Relaxed structures from a DFT study of these cases:
- tetrakis(ethylmethylamido)hafnium adsorbed on a full inhibitor layer of butanethiol (bound by BuSH → C4H9S* + ½ H2; 6.1 per nm²) on bare Cu(111)
- the reaction [C4H9S]* + Hf(NEtMe)4 → NEtMe* + [C4H9S]Hf(NEtMe)3* (Hf(NEtMe)4 = tetrakis(ethylmethylamido)hafnium) at a full inhibitor layer of butanethiol (bound by BuSH → C4H9S* + ½ H2; 6.1 per nm²) on bare Cu(111)
- the reaction Hf(NEtMe)4 → Hf(NEtMe)3* + NEtMe* (Hf(NEtMe)4 = tetrakis(ethylmethylamido)hafnium) at a full inhibitor layer of butanethiol (bound by BuSH → C4H9S* + ½ H2; 6.1 per nm²) on bare Cu(111)
- the reaction Hf(NEtMe)4 → C12H31HfN4* + H* (by C-H scission; Hf(NEtMe)4 = tetrakis(ethylmethylamido)hafnium) at a full inhibitor layer of butanethiol (bound by BuSH → C4H9S* + ½ H2; 6.1 per nm²) on bare Cu(111)
- tetrakis(ethylmethylamido)hafnium adsorbed on a full inhibitor layer of butanethiol (bound by BuSH → C4H9S* + ½ H2; 6.1 per nm²), less one molecule per cell, on bare Cu(111)
- the reaction Hf(NEtMe)4 → C12H31HfN4* + H* (by C-H scission; Hf(NEtMe)4 = tetrakis(ethylmethylamido)hafnium) at a full inhibitor layer of butanethiol (bound by BuSH → C4H9S* + ½ H2; 6.1 per nm²), less one molecule per cell, on bare Cu(111)
- the reaction [C4H9S]* + Hf(NEtMe)4 → NEtMe* + [C4H9S]Hf(NEtMe)3* (Hf(NEtMe)4 = tetrakis(ethylmethylamido)hafnium) at a full inhibitor layer of butanethiol (bound by BuSH → C4H9S* + ½ H2; 6.1 per nm²), less one molecule per cell, on bare Cu(111)
- the reaction Hf(NEtMe)4 → Hf(NEtMe)3* + NEtMe* (Hf(NEtMe)4 = tetrakis(ethylmethylamido)hafnium) at a full inhibitor layer of butanethiol (bound by BuSH → C4H9S* + ½ H2; 6.1 per nm²), less one molecule per cell, on bare Cu(111)

They can include metastable forms and reference structures, such as a clean host or a free molecule. Learned potentials proposed many of the starting structures, and made any amorphous part.

A slab (C44Cu108H104HfN4S8), relaxed in r2SCAN+rVV10 with the first 54 atoms held:
269
Lattice="13.0813 0 0 -6.5407 11.3288 0 0 0 35" pbc="T T F"
Cu 2.907 0 6
Cu 7.267 0 6
Cu 11.628 0 6
Cu 0.727 1.259 6
Cu 5.087 1.259 6
Cu 9.448 1.259 6
Cu -1.454 2.518 6
Cu 2.907 2.518 6
Cu 7.267 2.518 6
Cu 0.727 3.776 6
Cu 5.087 3.776 6
Cu 9.448 3.776 6
Cu -1.454 5.035 6
Cu 2.907 5.035 6
Cu 7.267 5.035 6
Cu -3.634 6.294 6
Cu 0.727 6.294 6
Cu 5.087 6.294 6
Cu -1.454 7.553 6
Cu 2.907 7.553 6
Cu 7.267 7.553 6
Cu -3.634 8.811 6
Cu 0.727 8.811 6
Cu 5.087 8.811 6
Cu -5.814 10.07 6
Cu -1.453 10.07 6
Cu 2.907 10.07 6
Cu 1.454 0 8.055
Cu 5.814 0 8.055
Cu 10.174 0 8.055
Cu -0.727 1.259 8.055
Cu 3.634 1.259 8.055
Cu 7.994 1.259 8.055
Cu 1.454 2.518 8.055
Cu 5.814 2.518 8.055
Cu 10.174 2.518 8.055
Cu -0.727 3.776 8.055
Cu 3.634 3.776 8.055
Cu 7.994 3.776 8.055
Cu -2.907 5.035 8.055
Cu 1.454 5.035 8.055
Cu 5.814 5.035 8.055
Cu -0.727 6.294 8.055
Cu 3.634 6.294 8.055
Cu 7.994 6.294 8.055
Cu -2.907 7.553 8.055
Cu 1.454 7.553 8.055
Cu 5.814 7.553 8.055
Cu -5.087 8.811 8.055
Cu -0.727 8.811 8.055
Cu 3.634 8.811 8.055
Cu -2.907 10.07 8.055
Cu 1.454 10.07 8.055
Cu 5.814 10.07 8.055
Cu 0.027 0.012 10.1
Cu 6.549 1.241 10.099
Cu 2.174 1.273 10.116
Cu 10.873 1.272 10.116
Cu -0.002 2.533 10.094
Cu 4.337 2.514 10.088
Cu 8.706 2.524 10.096
Cu 2.191 3.744 10.1
Cu 6.503 3.749 10.119
Cu 10.892 3.752 10.106
Cu -0.025 5.019 10.098
Cu 8.693 5.026 10.142
Cu -2.191 6.286 10.097
Cu 2.196 6.281 10.106
Cu 6.53 6.298 10.087
Cu 0.007 7.516 10.098
Cu 4.37 7.537 10.106
Cu 8.721 7.54 10.098
Cu -2.186 8.79 10.13
Cu 2.176 8.798 10.141
Cu 6.538 8.817 10.133
Cu -4.343 10.092 10.105
Cu 0.003 10.052 10.094
Cu 4.363 10.063 10.071
Cu -2.185 11.304 10.087
Cu 2.188 11.305 10.091
Cu 4.341 5.007 10.161
Cu 11.639 0.007 12.053
Cu 5.139 1.231 12.051
Cu 0.759 1.322 12.142
Cu 7.27 2.566 12.141
Cu 0.747 3.796 12.118
Cu -1.441 5.009 12.13
Cu 7.221 5.014 12.141
Cu 0.747 6.236 12.139
Cu -1.432 7.469 12.145
Cu 7.252 7.489 12.129
Cu 0.743 8.749 12.15
Cu -3.627 8.845 12.133
Cu -1.46 10.114 12.139
Cu 2.942 10.121 12.146
Cu -5.79 10.186 12.143
Cu 0.75 11.237 12.123
Cu 2.931 0.08 12.176
Cu 9.455 1.256 12.166
Cu 11.632 2.491 12.204
Cu 4.973 3.621 12.225
Cu 9.453 3.732 12.154
Cu 2.877 4.98 12.194
Cu -3.644 6.334 12.163
Cu 5.068 6.311 12.154
Cu 2.9 7.465 12.167
Cu 5.103 8.837 12.156
H 1.563 4.792 13.312
S 3.576 1.832 13.586
S 7.857 1.258 13.885
S 5.694 5.023 13.917
S -2.854 5.078 13.916
S -0.794 8.821 13.886
S 3.555 8.769 13.903
S 7.914 8.78 13.855
S -0.094 2.226 14.076
H 11.868 0.14 14.361
Cu 1.892 3.498 14.449
H 0.466 0.013 14.894
H 5.239 0.63 14.852
C 12.646 0.628 14.962
C 4.535 1.426 15.101
H 7.576 4.133 15.129
H 7.609 5.901 15.083
H 9.563 2.283 15.239
H -1.221 6.272 15.227
H -3.501 7.672 15.184
H 1.016 9.7 15.215
H 9.632 0.509 15.32
H 5.116 2.334 15.294
H -0.939 4.514 15.291
C 6.969 5.033 15.259
C -4.046 8.61 15.311
H 5.464 9.293 15.278
H -3.325 9.427 15.25
C 8.967 1.374 15.359
C -1.699 5.297 15.361
H 5.028 7.582 15.366
H 0.866 7.943 15.393
C 4.63 8.599 15.399
C 0.308 8.883 15.374
H 2.945 5.288 15.868
H 3.293 0.05 16.2
C 2.594 4.287 16.154
C 3.671 1.075 16.294
H 2.797 1.729 16.31
C 12.195 0.82 16.394
H 3.495 3.714 16.405
H 11.574 1.719 16.473
H -1.105 10.015 16.516
C 8.12 1.388 16.62
H 7.403 2.215 16.567
C 6.294 5.084 16.612
C -2.515 5.218 16.637
H -3.31 5.968 16.588
H 7.554 7.795 16.643
C -4.855 8.658 16.592
C -0.54 9.08 16.614
H -5.503 9.54 16.569
H 3.36 9.861 16.586
H 7.517 0.473 16.652
H 5.596 4.246 16.714
H 10.056 4.249 16.674
H 5.68 5.989 16.673
H 3.016 8.152 16.74
H -1.288 8.282 16.672
C 3.834 8.874 16.661
H 5.004 11.309 16.664
H 0.889 1.748 17.126
H 0.976 5.206 17.206
H 0.892 0.017 17.292
C 0.254 0.901 17.388
C 1.693 4.387 17.392
H 1.091 3.487 17.536
H 5.309 0.563 17.602
C 4.449 1.241 17.595
H 4.868 2.254 17.627
H 7.992 5.901 17.639
H 7.905 4.16 17.694
H -3.296 9.58 17.737
C 7.295 5.067 17.757
H -3.304 7.842 17.835
C -3.962 8.716 17.824
H 5.569 9.476 17.785
H 1.037 9.893 17.838
H 9.659 0.678 17.948
C 8.94 1.502 17.902
H 9.541 2.418 17.872
C -1.714 5.417 17.921
H 3.983 5.772 17.885
H -1.145 6.353 17.857
C 4.703 8.819 17.916
C 0.278 9.105 17.9
H -0.968 4.622 18.014
H 5.111 7.809 18.028
H 0.832 8.164 17.992
H 2.531 6.715 18.262
C 3.153 5.867 18.59
N 2.357 4.654 18.685
H 3.067 0.069 18.808
C -0.246 1.027 18.813
C 3.595 1.025 18.831
H 2.837 1.811 18.915
H -0.956 1.854 18.899
H -1.195 10.221 19.038
H 12.313 0.12 19.13
H 7.341 2.316 19.125
C 6.635 5.155 19.12
H -3.371 6.208 19.094
C -4.743 8.795 19.128
C -0.592 9.315 19.133
H 3.604 10.253 19.122
H 7.504 0.564 19.233
C 8.066 1.498 19.15
C -2.602 5.437 19.16
H 6.113 6.108 19.244
H 7.675 7.934 19.244
C 3.952 9.218 19.181
H -5.364 9.695 19.162
H 5.889 4.369 19.263
H 9.968 4.479 19.293
H -1.28 8.477 19.274
H 3.075 8.588 19.34
H 0.569 1.222 19.51
H 3.589 6.15 19.559
H 4.207 1.036 19.735
H 0.728 6.684 19.834
H 7.373 5.075 19.921
H -4.074 8.821 19.991
H 0.01 9.408 20.037
H 8.665 1.609 20.057
H -2.017 5.627 20.06
H 4.59 9.133 20.064
H -0.75 3.56 20.16
Hf 2.426 4.189 20.693
C 0.784 6.853 20.912
H 1.268 7.829 21.081
H 4.943 2.358 21.153
C -0.885 3.491 21.242
H -0.25 6.943 21.278
H 1.772 0.457 21.355
N 1.412 2.548 21.426
H 11.148 3.255 21.435
H 6.241 3.487 21.443
H -0.352 1.433 21.504
N 4.312 4.313 21.529
N 1.516 5.786 21.545
H 3.202 1.447 21.669
H -0.669 4.472 21.662
H 5.855 5.758 21.651
H 4.21 6.406 21.736
C 0.018 2.422 21.821
C 5.228 3.212 21.777
C 2.132 1.366 21.865
C 4.843 5.568 22.036
H 2.013 1.199 22.946
H -0.063 2.423 22.922
C 1.695 5.977 22.98
H 4.904 5.594 23.133
C 5.296 2.764 23.236
H 2.153 6.964 23.16
H 5.965 1.907 23.347
H 2.419 5.237 23.341
H -0.345 6.561 23.493
H 4.306 2.479 23.597
H 0.012 4.849 23.759
C 0.424 5.858 23.818
H 5.673 3.561 23.878
H 0.645 6.073 24.865

A slab (C44Cu108H104HfN4S8), relaxed in r2SCAN+rVV10 with the first 54 atoms held:
269
Lattice="13.0813 0 0 -6.5407 11.3288 0 0 0 35" pbc="T T F"
Cu 2.907 0 6
Cu 7.267 0 6
Cu 11.628 0 6
Cu 0.727 1.259 6
Cu 5.087 1.259 6
Cu 9.448 1.259 6
Cu -1.454 2.518 6
Cu 2.907 2.518 6
Cu 7.267 2.518 6
Cu 0.727 3.776 6
Cu 5.087 3.776 6
Cu 9.448 3.776 6
Cu -1.454 5.035 6
Cu 2.907 5.035 6
Cu 7.267 5.035 6
Cu -3.634 6.294 6
Cu 0.727 6.294 6
Cu 5.087 6.294 6
Cu -1.454 7.553 6
Cu 2.907 7.553 6
Cu 7.267 7.553 6
Cu -3.634 8.811 6
Cu 0.727 8.811 6
Cu 5.087 8.811 6
Cu -5.814 10.07 6
Cu -1.453 10.07 6
Cu 2.907 10.07 6
Cu 1.454 0 8.055
Cu 5.814 0 8.055
Cu 10.174 0 8.055
Cu -0.727 1.259 8.055
Cu 3.634 1.259 8.055
Cu 7.994 1.259 8.055
Cu 1.454 2.518 8.055
Cu 5.814 2.518 8.055
Cu 10.174 2.518 8.055
Cu -0.727 3.776 8.055
Cu 3.634 3.776 8.055
Cu 7.994 3.776 8.055
Cu -2.907 5.035 8.055
Cu 1.454 5.035 8.055
Cu 5.814 5.035 8.055
Cu -0.727 6.294 8.055
Cu 3.634 6.294 8.055
Cu 7.994 6.294 8.055
Cu -2.907 7.553 8.055
Cu 1.454 7.553 8.055
Cu 5.814 7.553 8.055
Cu -5.087 8.811 8.055
Cu -0.727 8.811 8.055
Cu 3.634 8.811 8.055
Cu -2.907 10.07 8.055
Cu 1.454 10.07 8.055
Cu 5.814 10.07 8.055
Cu 6.553 1.234 10.087
Cu 2.168 1.273 10.104
Cu 10.87 1.258 10.097
Cu 0 2.532 10.091
Cu 4.337 2.509 10.076
Cu 8.701 2.517 10.081
Cu 2.189 3.746 10.095
Cu 6.503 3.749 10.122
Cu 10.886 3.76 10.11
Cu -0.021 5.014 10.111
Cu 8.681 5.032 10.12
Cu -2.192 6.274 10.113
Cu 2.193 6.29 10.104
Cu 6.525 6.295 10.087
Cu 0.003 7.505 10.102
Cu 4.368 7.536 10.115
Cu 8.726 7.536 10.104
Cu -2.188 8.783 10.129
Cu 2.173 8.791 10.128
Cu 6.543 8.816 10.125
Cu -0.002 10.05 10.087
Cu -4.347 10.088 10.119
Cu 4.366 10.056 10.07
Cu -6.515 11.325 10.111
Cu -2.19 11.297 10.081
Cu 2.184 11.3 10.077
Cu 4.349 5.009 10.155
Cu 5.159 1.209 12.034
Cu 11.623 0.002 12.065
Cu 0.727 1.294 12.125
Cu 9.428 1.252 12.148
Cu 11.568 2.478 12.148
Cu 7.256 2.563 12.139
Cu 9.401 3.748 12.107
Cu 0.77 3.781 12.132
Cu 7.201 5.023 12.148
Cu 7.257 7.517 12.108
Cu 0.743 8.745 12.13
Cu -3.616 8.833 12.147
Cu -1.463 10.108 12.137
Cu 2.927 10.11 12.114
Cu 0.751 11.23 12.115
Cu 2.926 0.106 12.163
Cu 4.951 3.621 12.222
Cu -1.421 5.002 12.17
Cu 2.889 5.02 12.153
Cu 0.757 6.233 12.168
Cu 5.074 6.317 12.182
Cu 9.417 6.308 12.18
Cu -1.434 7.461 12.15
Cu 2.902 7.5 12.185
Cu 5.13 8.842 12.154
Cu -5.793 10.164 12.193
H 1.487 4.981 13.254
S 3.616 1.965 13.464
S 7.835 1.255 13.887
S -2.838 5.125 13.92
S -0.758 8.841 13.879
S 3.668 8.762 13.902
S -5.05 8.899 13.924
S -0.157 2.346 13.956
S 5.738 5.036 13.953
Cu 0.823 4.194 14.724
H 12.202 0.228 14.835
C 4.466 1.576 15.044
H 5.436 2.077 15.001
H 4.655 0.499 15.058
H 9.642 2.276 15.122
H 1.096 9.8 15.089
H 0.839 0.514 15.153
C -0.154 0.967 15.19
H 7.707 4.374 15.172
H 7.495 6.132 15.183
H 9.63 0.505 15.301
C 9.007 1.404 15.309
C 6.982 5.177 15.323
H -1.446 6.538 15.273
H 5.613 8.462 15.298
C 0.396 8.994 15.323
H -3.047 9.059 15.259
H -3.956 10.574 15.273
H 0.948 8.053 15.376
C 4.555 8.223 15.437
C -4.044 9.488 15.366
C -2.399 6.043 15.468
H 4.441 7.138 15.466
H -3.172 6.805 15.6
H 3.531 3.112 16.215
H 2.321 5.501 16.183
H 2.68 1.58 16.257
C 3.683 2.028 16.26
C 1.296 5.153 16.377
H -0.976 10.201 16.429
H 7.589 2.437 16.542
H -1.531 4.372 16.484
H 0.679 6.06 16.471
H 3.973 9.985 16.522
C -0.478 1.521 16.557
C 8.203 1.53 16.591
H 11.573 1.889 16.567
C -0.41 9.274 16.574
H 7.497 0.694 16.657
H 0.161 2.388 16.731
H 5.711 4.165 16.732
H 9.817 4.551 16.737
C -2.324 5.107 16.657
C 6.299 5.089 16.675
H 8.221 7.991 16.668
H -1.15 8.479 16.714
H 2.906 8.614 16.746
C 3.958 8.896 16.658
C -4.721 9.08 16.658
H 7.357 9.512 16.686
H 5.584 5.91 16.774
H 4.612 0.546 17.477
C 4.425 1.623 17.528
H 5.415 2.093 17.54
H 1.833 3.429 17.533
H 5.668 10.947 17.475
H 0.778 0.177 17.649
C -0.266 0.507 17.669
C 1.252 4.35 17.68
H 7.944 6.012 17.718
H 1.258 10.103 17.665
H 9.728 0.674 17.828
C 9.085 1.562 17.831
H 9.759 2.424 17.774
H 7.953 4.267 17.777
C 7.292 5.138 17.832
C 0.444 9.389 17.832
H 0.227 4.03 17.882
H -1.06 6.307 17.926
C 4.695 8.528 17.944
H 5.745 8.82 17.863
H -2.939 9.052 17.851
C -3.933 9.504 17.891
H -3.769 10.587 17.864
C -2.061 5.86 17.962
H 2.559 6.747 18.048
H 0.923 8.423 18.03
H -2.772 6.692 18.05
H 4.698 7.442 18.055
H 3.701 5.4 18.195
C 2.846 5.898 18.681
H 2.688 1.506 18.82
C 3.692 1.943 18.821
H -0.877 10.775 18.848
N 1.731 5.002 18.922
C -0.592 1.072 19.039
H 3.578 3.022 18.967
C -0.383 9.821 19.036
H 11.462 1.435 19.086
C 8.293 1.615 19.131
H -1.489 4.117 19.123
H 4.067 10.256 19.105
H 7.648 0.74 19.232
H 7.654 2.501 19.171
C -2.174 4.967 19.191
C 6.61 5.181 19.192
H 8.29 8.039 19.244
C -4.621 9.118 19.194
C 4.072 9.166 19.179
H 0.059 1.912 19.296
H 5.917 4.344 19.321
H 9.895 4.566 19.297
H 6.031 6.1 19.311
H 3.037 8.84 19.311
H -1.158 9.086 19.263
H 7.488 9.609 19.288
H 3.224 6.322 19.621
H 4.234 1.543 19.682
H 12.605 0.313 19.816
H 0.235 9.936 19.927
H 8.956 1.645 19.999
H 7.339 5.141 20.006
H 0.526 7.395 20.001
H -1.929 5.512 20.106
H 4.623 8.898 20.084
H -4.019 9.402 20.06
Hf 1.698 4.668 20.95
H 2.147 1.634 21.07
H 11.083 2.811 21.108
C 0.46 7.537 21.081
H -0.569 7.844 21.308
H 1.115 8.38 21.358
H 0.626 0.919 21.562
H 5.258 6.003 21.6
H 3.942 2.646 21.691
N 0.718 3.04 21.718
N 3.595 4.699 21.746
H 3.682 6.801 21.736
C 1.331 1.726 21.792
H 5.392 3.618 21.836
N 0.846 6.322 21.752
H 11.57 1.338 21.954
C 11.392 2.408 22.074
C 4.267 5.941 22.076
C 4.347 3.536 22.182
C -0.452 3.145 22.582
H -0.704 4.203 22.69
H 1.744 1.524 22.793
H 10.565 2.529 22.778
H 4.417 6.073 23.156
C 0.938 6.459 23.199
H 1.695 7.22 23.457
H -0.201 2.775 23.591
H 1.308 5.512 23.614
H -1.163 6.114 23.639
H -0.714 7.821 23.589
C 4.33 3.302 23.691
C -0.374 6.827 23.887
H 4.886 2.398 23.951
H 3.301 3.187 24.039
H 4.78 4.134 24.234
H -0.246 6.834 24.971

A slab (C32Cu108H72S8), relaxed in r2SCAN+rVV10 with the first 54 atoms held:
220
Lattice="13.0813 0 0 -6.5407 11.3288 0 0 0 27.5" pbc="T T F"
Cu 2.907 0 6
Cu 7.267 0 6
Cu 11.628 0 6
Cu 0.727 1.259 6
Cu 5.087 1.259 6
Cu 9.448 1.259 6
Cu -1.454 2.518 6
Cu 2.907 2.518 6
Cu 7.267 2.518 6
Cu 0.727 3.776 6
Cu 5.087 3.776 6
Cu 9.448 3.776 6
Cu -1.454 5.035 6
Cu 2.907 5.035 6
Cu 7.267 5.035 6
Cu -3.634 6.294 6
Cu 0.727 6.294 6
Cu 5.087 6.294 6
Cu -1.454 7.553 6
Cu 2.907 7.553 6
Cu 7.267 7.553 6
Cu -3.634 8.811 6
Cu 0.727 8.811 6
Cu 5.087 8.811 6
Cu -5.814 10.07 6
Cu -1.453 10.07 6
Cu 2.907 10.07 6
Cu 1.454 0 8.055
Cu 5.814 0 8.055
Cu 10.174 0 8.055
Cu -0.727 1.259 8.055
Cu 3.634 1.259 8.055
Cu 7.994 1.259 8.055
Cu 1.454 2.518 8.055
Cu 5.814 2.518 8.055
Cu 10.174 2.518 8.055
Cu -0.727 3.776 8.055
Cu 3.634 3.776 8.055
Cu 7.994 3.776 8.055
Cu -2.907 5.035 8.055
Cu 1.454 5.035 8.055
Cu 5.814 5.035 8.055
Cu -0.727 6.294 8.055
Cu 3.634 6.294 8.055
Cu 7.994 6.294 8.055
Cu -2.907 7.553 8.055
Cu 1.454 7.553 8.055
Cu 5.814 7.553 8.055
Cu -5.087 8.811 8.055
Cu -0.727 8.811 8.055
Cu 3.634 8.811 8.055
Cu -2.907 10.07 8.055
Cu 1.454 10.07 8.055
Cu 5.814 10.07 8.055
Cu 10.893 1.233 10.096
Cu 2.169 1.272 10.097
Cu 6.501 1.257 10.131
Cu -0.015 2.501 10.072
Cu 4.339 2.519 10.06
Cu 8.701 2.535 10.108
Cu 2.18 3.74 10.074
Cu 10.88 3.73 10.118
Cu 6.536 3.759 10.1
Cu -0.013 5.014 10.067
Cu 4.345 5.027 10.079
Cu 8.727 5.035 10.092
Cu 2.193 6.25 10.124
Cu -2.189 6.289 10.103
Cu 6.544 6.317 10.108
Cu 0.007 7.543 10.089
Cu 8.72 7.528 10.136
Cu 4.345 7.553 10.091
Cu -2.174 8.806 10.12
Cu 2.168 8.789 10.144
Cu 6.513 8.801 10.147
Cu -4.371 10.063 10.077
Cu 0.004 10.069 10.141
Cu 4.356 10.071 10.132
Cu -2.176 11.323 10.121
Cu 2.144 11.31 10.107
Cu 6.542 11.293 10.113
Cu 2.862 0.009 12.075
Cu 0.727 1.262 12.069
Cu 9.442 1.286 12.06
Cu 0.728 3.753 12.061
Cu 5.123 3.814 12.101
Cu -1.417 5 12.075
Cu 7.251 5.048 12.078
Cu 0.725 6.208 12.098
Cu 5.092 6.26 12.088
Cu -1.44 7.466 12.135
Cu -3.623 8.82 12.106
Cu 7.229 0.051 12.213
Cu 4.915 1.353 12.16
Cu -1.433 2.524 12.188
Cu 7.254 2.569 12.179
Cu 9.447 3.769 12.195
Cu 2.9 4.889 12.195
Cu -3.609 6.301 12.215
Cu 2.867 7.349 12.166
Cu 7.269 7.507 12.232
Cu 0.731 8.784 12.175
Cu 5.045 8.774 12.178
Cu -5.78 10.088 12.187
Cu -1.509 10.181 12.205
Cu 2.858 10.169 12.153
Cu 5.1 11.293 12.189
S 3.446 2.874 13.318
S 3.416 8.708 13.814
S -0.789 8.863 13.884
S 11.924 1.253 14.048
S 6.971 1.36 14.055
S 9.424 5.019 14.092
S 7.259 8.847 14.053
H -1.214 4.934 14.207
H 1.235 0.859 14.422
H 9.261 1.992 14.544
H -3.511 8.393 14.73
C -2.032 4.751 14.924
C 0.441 1.385 14.968
H 0.695 2.449 14.997
H 5.723 4.075 14.96
C 8.479 1.482 15.112
C 3.822 3.088 15.105
H 4.353 5.172 15.058
H 0.963 9.989 15.081
H -1.989 3.688 15.179
C -4.384 8.829 15.222
H 8.822 0.464 15.314
H 4.245 2.134 15.434
H 5.015 7.977 15.437
C 0.131 9.366 15.41
C 4.755 4.23 15.452
C 3.997 8.36 15.535
H -4.161 9.875 15.452
H 2.852 3.223 15.59
H -1.873 6.683 15.822
H 0.529 8.443 15.842
H 4.497 10.412 15.833
H 3.342 7.574 15.916
H -1.138 11.016 15.861
H 7.954 3.282 16.137
H 0.309 5.506 16.062
C -1.834 5.633 16.134
H 8.228 6.98 16.174
H 6.658 11.067 16.308
C 0.284 0.819 16.369
C 8.173 2.239 16.389
C 3.954 9.628 16.369
C -0.791 10.104 16.36
C 8.292 8.038 16.452
H 2.915 9.967 16.455
H -1.678 9.496 16.562
H 7.278 8.334 16.748
H -0.613 1.25 16.831
C -0.49 5.344 16.798
H 2.383 0.595 16.862
H 7.269 1.832 16.858
H 10.235 2.575 16.903
H 6.921 5.207 16.912
H -2.65 5.478 16.852
C 4.946 4.326 16.964
H 5.623 6.387 17.021
H -0.446 4.28 17.069
C 1.498 1.115 17.244
H 1.725 2.185 17.203
H 5.286 3.354 17.342
C 9.331 2.179 17.381
H 3.976 4.519 17.441
C 5.945 5.401 17.364
H -2.843 7.935 17.388
H 0.817 11.014 17.469
H 9.55 1.13 17.619
C -3.869 8.201 17.656
H 5.56 9.064 17.695
C -0.111 10.468 17.677
H -0.269 7.264 17.779
C 4.534 9.444 17.771
C -0.247 6.2 18.032
H -3.838 9.26 17.957
H 5.217 0.897 18.053
H 0.185 9.555 18.208
H 4.607 10.43 18.244
H 3.655 7.509 18.254
H 8.831 4.004 18.435
H 6.078 5.448 18.446
H 0.723 5.987 18.485
H 8.775 6.289 18.566
C -1.015 11.311 18.568
C 1.256 0.738 18.7
C 9.034 2.953 18.657
C 3.706 8.523 18.657
H 2.682 8.896 18.747
H -1.015 6.031 18.791
C 8.756 7.349 18.831
H -1.922 10.757 18.842
H -5.511 10.969 18.761
H 0.394 1.257 19.123
H 7.73 7.597 19.119
H 8.151 2.551 19.161
H 2.142 1.057 19.313
H 9.866 2.915 19.362
H 6.026 0.269 19.495
H -3.702 7.506 19.712
H 4.124 8.453 19.662
H 1.037 7.671 20.075
Cu -4.349 10.803 20.157
H -1.321 8.824 20.293
C 1.152 7.793 21.154
H 0.73 9.909 21.185
H 2.217 7.897 21.366
C -1.139 8.849 21.374
H 0.803 6.872 21.628
H -1.668 10.935 21.605
C 0.354 8.99 21.652
H -1.494 7.888 21.763
S -3.769 9.712 21.826
C -1.958 9.963 22.004
H 0.509 9.112 22.729
H -1.774 9.991 23.082
